Relaxed structures: CdSe/MgSe0.625Te0.375 on GaSb(110)

Each layer is strained to the substrate's lattice, and an alloy is one quasirandom cell.

A superlattice of the two layers (Cd32Mg32Se52Te12), relaxed in r2SCAN:
128
Lattice="8.6394 0 0 0 12.218 0 0 0 34.6599" pbc="T T T"
Cd 0.007 0.025 1.034
Se 2.143 4.497 1.025
Cd 0.005 6.073 1.01
Se 6.497 10.682 1.05
Cd 4.314 12.211 0.97
Se 6.499 4.502 1.077
Se 2.144 10.679 1.063
Cd 4.317 6.008 1.162
Se 4.322 1.467 3.196
Cd 2.16 3.004 3.218
Se 8.637 7.59 3.193
Cd 2.158 9.132 3.227
Cd 6.482 9.144 3.216
Se 0 1.478 3.251
Cd 6.481 3.009 3.264
Se 4.322 7.6 3.278
Se 2.161 4.534 5.386
Se 6.48 4.542 5.42
Cd 0.003 6.078 5.381
Cd 4.317 6.073 5.437
Se 2.162 10.639 5.409
Se 6.478 10.643 5.4
Cd 0.002 12.17 5.415
Cd 4.318 12.182 5.386
Se 0.002 1.48 7.581
Se 4.318 1.478 7.57
Cd 2.159 3.018 7.564
Cd 6.48 3.013 7.586
Se 0.003 7.582 7.571
Se 4.318 7.594 7.599
Cd 2.157 9.127 7.587
Cd 6.483 9.12 7.569
Se 2.157 4.525 9.746
Se 6.48 10.654 9.73
Se 6.483 4.531 9.758
Cd 0.002 6.072 9.757
Cd 4.317 6.058 9.754
Se 2.159 10.649 9.758
Cd 0.001 12.186 9.757
Cd 4.318 12.188 9.757
Se 4.322 1.469 11.949
Se 8.638 1.469 11.94
Cd 2.159 3.002 11.917
Cd 6.481 3.008 11.928
Se 0 7.592 11.934
Se 4.32 7.603 11.903
Cd 2.157 9.134 11.933
Cd 6.482 9.134 11.896
Se 2.16 4.545 14.071
Se 6.48 4.543 14.088
Cd 0.003 6.083 14.12
Cd 4.318 6.08 14.059
Se 2.163 10.64 14.118
Se 6.476 10.64 14.073
Cd 0 12.172 14.121
Cd 4.32 12.19 14.149
Cd 6.481 9.075 16.215
Se 0.018 1.505 16.277
Se 4.3 1.506 16.326
Cd 6.485 3.024 16.261
Cd 2.153 3.069 16.264
Se 0.017 7.546 16.337
Se 4.302 7.55 16.254
Cd 2.158 9.131 16.297
Mg 4.317 5.972 18.269
Mg 0.119 0.121 18.427
Se 2.137 4.608 18.444
Se 6.501 4.608 18.4
Se 2.142 10.774 18.411
Te 6.491 10.778 18.426
Mg 4.195 0.097 18.481
Mg 0.002 6.072 18.451
Mg 6.482 3.009 20.41
Mg 2.039 9.222 20.449
Se 0.038 1.648 20.503
Se 4.277 1.652 20.545
Te 4.278 7.611 20.478
Mg 2.149 3.135 20.559
Se 0.048 7.588 20.566
Mg 6.602 9.079 20.588
Mg 0.005 0.317 22.718
Mg 4.308 0.272 22.742
Se 2.104 4.529 22.74
Te 6.534 4.539 22.716
Mg 4.196 5.99 22.693
Te 2.131 10.8 22.724
Te 6.502 10.813 22.734
Mg 0.128 6.192 22.751
Se 0.039 1.638 24.933
Se 4.278 1.646 24.942
Mg 2.144 3.122 24.912
Se 0.045 7.599 24.935
Te 4.281 7.613 24.906
Mg 6.601 9.108 24.903
Mg 6.491 3 25.01
Mg 2.043 9.234 25.007
Mg 4.196 0.126 27.047
Mg 0.116 0.164 27.047
Se 6.529 4.561 27.046
Mg 4.32 5.888 27.048
Mg 0.006 6.081 27.048
Se 2.13 10.798 27.047
Se 2.113 4.562 27.053
Te 6.501 10.796 27.08
Se 4.277 1.654 29.146
Mg 6.491 3.004 29.085
Mg 2.043 9.229 29.085
Se 0.041 1.645 29.156
Mg 2.144 3.133 29.202
Se 0.046 7.592 29.165
Te 4.278 7.605 29.197
Mg 6.601 9.096 29.252
Mg 4.315 0.261 31.331
Mg 0.002 0.308 31.358
Se 2.102 4.527 31.39
Te 6.537 4.54 31.384
Mg 4.199 5.982 31.411
Mg 0.124 6.197 31.354
Te 2.133 10.8 31.363
Te 6.503 10.807 31.42
Se 4.297 1.633 33.519
Mg 2.151 3.081 33.547
Se 0.023 7.647 33.501
Se 0.021 1.63 33.566
Te 4.309 7.661 33.587
Mg 2.042 9.217 33.636
Mg 6.608 9.181 33.647
Mg 6.483 2.992 33.672
